Relaxed structures: Pm-3m Ca3SnO(110) on Fm-3m SrF2(110)

3 cells of Ca3SnO(110) on 4 of SrF2(110), with [1-11] along [1-10]; the film is strained by −2.0% and −2.0% in the plane and +1.1% along its normal. The learned potential PET-MAD placed the film on the substrate, for up to three pairs of terminations. DFT then relaxed up to 6 Å on each side of the interface, with the rest of the substrate held and the rest of the film rigid, and the same atoms of each slab alone.

The interface (63 Ca, 72 F, 21 O, 21 Sn and 36 Sr atoms), relaxed in r2SCAN+rVV10:
213
Lattice="8.1655 0 0 0 11.5477 0 0 0 56" pbc="T T F"
F 2.042 1.354 7.144
F 6.125 1.354 7.144
F 2.042 4.419 7.137
F 6.125 4.419 7.137
F 2.042 7.128 7.144
F 6.125 7.128 7.144
F 2.042 10.193 7.137
F 6.125 10.193 7.137
Sr 0 0 7.272
Sr 4.083 0 7.272
Sr 0 5.774 7.272
Sr 4.083 5.774 7.272
Sr 2.04 2.887 9.096
Sr 6.123 2.887 9.096
Sr 2.04 8.661 9.096
Sr 6.123 8.661 9.096
F 0.001 1.447 9.184
F 4.084 1.447 9.184
F 0.001 4.326 9.182
F 4.083 4.326 9.182
F 0.001 7.221 9.184
F 4.084 7.221 9.184
F 0.001 10.1 9.182
F 4.083 10.1 9.182
Sr -0.001 0 11.22
Sr 4.082 0 11.22
F 2.042 1.446 11.187
F 6.125 1.446 11.187
F 2.042 4.326 11.185
F 6.125 4.326 11.185
Sr -0.001 5.774 11.22
Sr 4.082 5.774 11.22
F 2.042 7.22 11.187
F 6.125 7.22 11.187
F 2.042 10.1 11.185
F 6.125 10.1 11.185
F 0 1.444 13.242
F 4.083 1.444 13.242
Sr 2.041 2.887 13.242
Sr 6.124 2.887 13.242
F 0 4.33 13.242
F 4.083 4.33 13.242
F 0 7.217 13.242
F 4.083 7.217 13.242
Sr 2.041 8.661 13.242
Sr 6.124 8.661 13.242
F 0 10.104 13.242
F 4.083 10.104 13.242
Sr 0 0 15.283
Sr 4.083 0 15.283
F 2.041 1.444 15.283
F 6.124 1.444 15.283
F 2.041 4.33 15.283
F 6.124 4.33 15.283
Sr 0 5.774 15.283
Sr 4.083 5.774 15.283
F 2.041 7.217 15.283
F 6.124 7.217 15.283
F 2.041 10.104 15.283
F 6.124 10.104 15.283
F 0 1.444 17.325
F 4.083 1.444 17.325
Sr 2.041 2.887 17.325
Sr 6.124 2.887 17.325
F 0 4.33 17.325
F 4.083 4.33 17.325
F 0 7.217 17.325
F 4.083 7.217 17.325
Sr 2.041 8.661 17.325
Sr 6.124 8.661 17.325
F 0 10.104 17.325
F 4.083 10.104 17.325
Sr 4.072 0.04 19.301
Sr 8.162 5.737 19.349
F 6.114 7.194 19.342
F 6.07 10.15 19.302
F 2.021 10.194 19.253
Sr 8.103 0.052 19.386
F 1.959 1.474 19.411
F 6.128 1.528 19.424
F 2.056 4.293 19.388
Sr 4.063 5.764 19.421
F 2.034 7.202 19.351
F 6.096 4.325 19.489
Sr 1.935 8.777 21.231
F 3.992 10.029 21.218
F 8.104 10.051 21.163
F 4.028 1.42 21.299
F 8.131 7.28 21.283
Sr 6.127 8.731 21.342
F 4.12 7.275 21.413
Sr 2.015 2.771 21.489
F 0.194 4.396 21.511
Sr 6.018 2.95 21.588
F 3.866 4.444 21.679
F 8.036 1.473 21.754
F 6.281 4.816 23.24
F 6.067 10.276 23.159
Sr 3.872 11.251 23.237
Sr 0.168 6.076 23.288
F 2.083 7.547 23.302
F 1.568 10.325 23.316
F 5.522 1.489 23.53
Sr 4.146 6.238 23.594
F 2.43 1.644 23.651
F 6.31 7.465 23.785
Sr 7.617 0.241 24.024
F 4.22 4.199 24.802
Ca 1.581 9.028 25.189
Ca 4.037 2.005 25.317
Ca 6.472 4.821 25.518
Ca 6.445 8.324 26.13
O 8.139 10.191 26.364
Sn 0.954 6.342 26.635
Sn 3.914 10.364 26.6
O 5.235 6.289 26.708
Ca 1.259 0.656 26.915
Ca 3.564 4.638 26.931
Sn 6.662 2.343 26.98
O 2.619 2.534 26.976
Ca 3.878 7.529 28.229
Ca 6.536 11.113 28.261
Ca 1.042 3.499 28.387
Ca 1.018 9.225 28.406
Ca 3.905 1.646 28.584
Ca 6.505 5.525 28.562
Ca 1.17 6.376 30.134
O 2.477 8.323 30.073
Sn 6.56 8.333 30.118
Ca 3.835 10.244 30.145
Sn 1.139 0.574 30.165
O 5.224 0.583 30.192
Ca 6.617 2.498 30.176
Sn 3.842 4.501 30.191
O 7.934 4.48 30.182
Ca 3.86 1.57 31.852
Ca 1.139 3.495 31.852
Ca 6.582 5.42 31.852
Ca 3.86 7.344 31.852
Ca 1.139 9.269 31.852
Ca 6.582 11.193 31.852
Ca 1.139 0.608 33.571
O 2.5 2.533 33.571
Sn 6.582 2.533 33.571
Ca 3.86 4.457 33.571
Sn 1.139 6.382 33.571
O 5.221 6.382 33.571
Ca 6.582 8.306 33.571
Sn 3.86 10.231 33.571
O 7.943 10.231 33.571
Ca 3.86 1.57 35.289
Ca 1.139 3.495 35.289
Ca 6.582 5.42 35.289
Ca 3.86 7.344 35.289
Ca 1.139 9.269 35.289
Ca 6.582 11.193 35.289
Sn 1.139 0.608 37.007
O 5.221 0.608 37.007
Ca 6.582 2.533 37.007
Sn 3.86 4.457 37.007
O 7.943 4.457 37.007
Ca 1.139 6.382 37.007
O 2.5 8.306 37.007
Sn 6.582 8.306 37.007
Ca 3.86 10.231 37.007
Ca 3.86 1.57 38.726
Ca 1.139 3.495 38.726
Ca 6.582 5.42 38.726
Ca 3.86 7.344 38.726
Ca 1.139 9.269 38.726
Ca 6.582 11.193 38.726
Ca 1.139 0.608 40.444
O 2.5 2.533 40.444
Sn 6.582 2.533 40.444
Ca 3.86 4.457 40.444
Sn 1.139 6.382 40.444
O 5.221 6.382 40.444
Ca 6.582 8.306 40.444
Sn 3.86 10.231 40.444
O 7.943 10.231 40.444
Ca 3.86 1.57 42.162
Ca 1.139 3.495 42.162
Ca 6.582 5.42 42.162
Ca 3.86 7.344 42.162
Ca 1.139 9.269 42.162
Ca 6.582 11.193 42.162
Sn 1.113 0.624 43.849
O 5.222 0.608 43.84
Sn 3.834 4.473 43.849
O 7.944 4.457 43.84
O 2.5 8.307 43.84
Sn 6.556 8.323 43.849
Ca 6.608 2.516 43.87
Ca 1.164 6.365 43.87
Ca 3.886 10.214 43.87
Ca 3.802 1.613 45.461
Ca 6.524 5.462 45.461
Ca 1.08 9.311 45.461
Ca 1.096 3.527 45.753
Ca 3.818 7.376 45.753
Ca 6.54 11.225 45.753
Sn 6.545 2.559 47.229
Sn 1.102 6.409 47.229
Sn 3.824 10.258 47.229
O 2.656 2.419 47.306
O 5.378 6.269 47.306
O 8.1 10.118 47.306
Ca 1.05 0.67 47.392
Ca 3.772 4.519 47.392
Ca 6.494 8.368 47.392
Ca 4.154 1.359 48.673
Ca 6.876 5.209 48.673
Ca 1.432 9.058 48.673

The strained slab of Pm-3m Ca3SnO(110) alone (63 Ca, 21 O and 21 Sn atoms), relaxed in r2SCAN+rVV10:
105
Lattice="8.1655 0 0 0 11.5477 0 0 0 38.4" pbc="T T F"
Ca 3.953 1.49 7.557
Ca 6.675 5.339 7.557
Ca 1.232 9.188 7.557
Ca 0.843 0.802 8.851
O 2.459 2.546 8.92
Ca 3.565 4.651 8.851
O 5.18 6.395 8.92
Ca 6.287 8.5 8.851
O 7.902 10.244 8.92
Sn 6.335 2.693 8.999
Sn 0.891 6.542 8.999
Sn 3.613 10.391 8.999
Ca 0.895 3.652 10.472
Ca 3.616 7.501 10.472
Ca 6.338 11.351 10.472
Ca 3.593 1.745 10.746
Ca 6.314 5.594 10.746
Ca 0.871 9.443 10.746
Sn 0.898 0.763 12.333
Ca 6.387 2.656 12.348
Sn 3.62 4.612 12.333
Ca 0.944 6.505 12.348
Sn 6.342 8.461 12.333
Ca 3.666 10.354 12.348
O 5.011 0.742 12.36
O 7.733 4.591 12.36
O 2.289 8.44 12.36
Ca 3.647 1.707 14.045
Ca 0.925 3.631 14.045
Ca 6.369 5.556 14.045
Ca 3.647 7.481 14.045
Ca 0.925 9.405 14.045
Ca 6.369 11.33 14.045
Ca 0.925 0.744 15.763
O 2.286 2.669 15.763
Sn 6.369 2.669 15.763
Ca 3.647 4.594 15.763
Sn 0.925 6.518 15.763
O 5.008 6.518 15.763
Ca 6.369 8.443 15.763
Sn 3.647 10.367 15.763
O 7.73 10.367 15.763
Ca 3.647 1.707 17.482
Ca 0.925 3.631 17.482
Ca 6.369 5.556 17.482
Ca 3.647 7.481 17.482
Ca 0.925 9.405 17.482
Ca 6.369 11.33 17.482
Sn 0.925 0.744 19.2
O 5.008 0.744 19.2
Ca 6.369 2.669 19.2
Sn 3.647 4.594 19.2
O 7.73 4.594 19.2
Ca 0.925 6.518 19.2
O 2.286 8.443 19.2
Sn 6.369 8.443 19.2
Ca 3.647 10.367 19.2
Ca 3.647 1.707 20.918
Ca 0.925 3.631 20.918
Ca 6.369 5.556 20.918
Ca 3.647 7.481 20.918
Ca 0.925 9.405 20.918
Ca 6.369 11.33 20.918
Ca 0.925 0.744 22.637
O 2.286 2.669 22.637
Sn 6.369 2.669 22.637
Ca 3.647 4.594 22.637
Sn 0.925 6.518 22.637
O 5.008 6.518 22.637
Ca 6.369 8.443 22.637
Sn 3.647 10.367 22.637
O 7.73 10.367 22.637
Ca 3.647 1.707 24.355
Ca 0.925 3.631 24.355
Ca 6.369 5.556 24.355
Ca 3.647 7.481 24.355
Ca 0.925 9.405 24.355
Ca 6.369 11.33 24.355
O 5.009 0.745 26.032
Sn 0.899 0.761 26.042
Sn 3.621 4.61 26.042
O 7.73 4.594 26.032
O 2.287 8.443 26.032
Sn 6.343 8.459 26.042
Ca 6.394 2.652 26.062
Ca 0.951 6.502 26.062
Ca 3.672 10.351 26.062
Ca 3.589 1.749 27.654
Ca 6.311 5.598 27.654
Ca 0.867 9.447 27.654
Ca 0.882 3.663 27.946
Ca 3.604 7.512 27.946
Ca 6.326 11.361 27.946
Sn 6.332 2.696 29.422
Sn 0.888 6.545 29.422
Sn 3.61 10.394 29.422
O 2.442 2.556 29.499
O 5.164 6.405 29.499
O 7.886 10.254 29.499
Ca 0.837 0.806 29.585
Ca 3.558 4.656 29.585
Ca 6.28 8.505 29.585
Ca 3.94 1.496 30.866
Ca 6.662 5.345 30.866
Ca 1.219 9.194 30.866
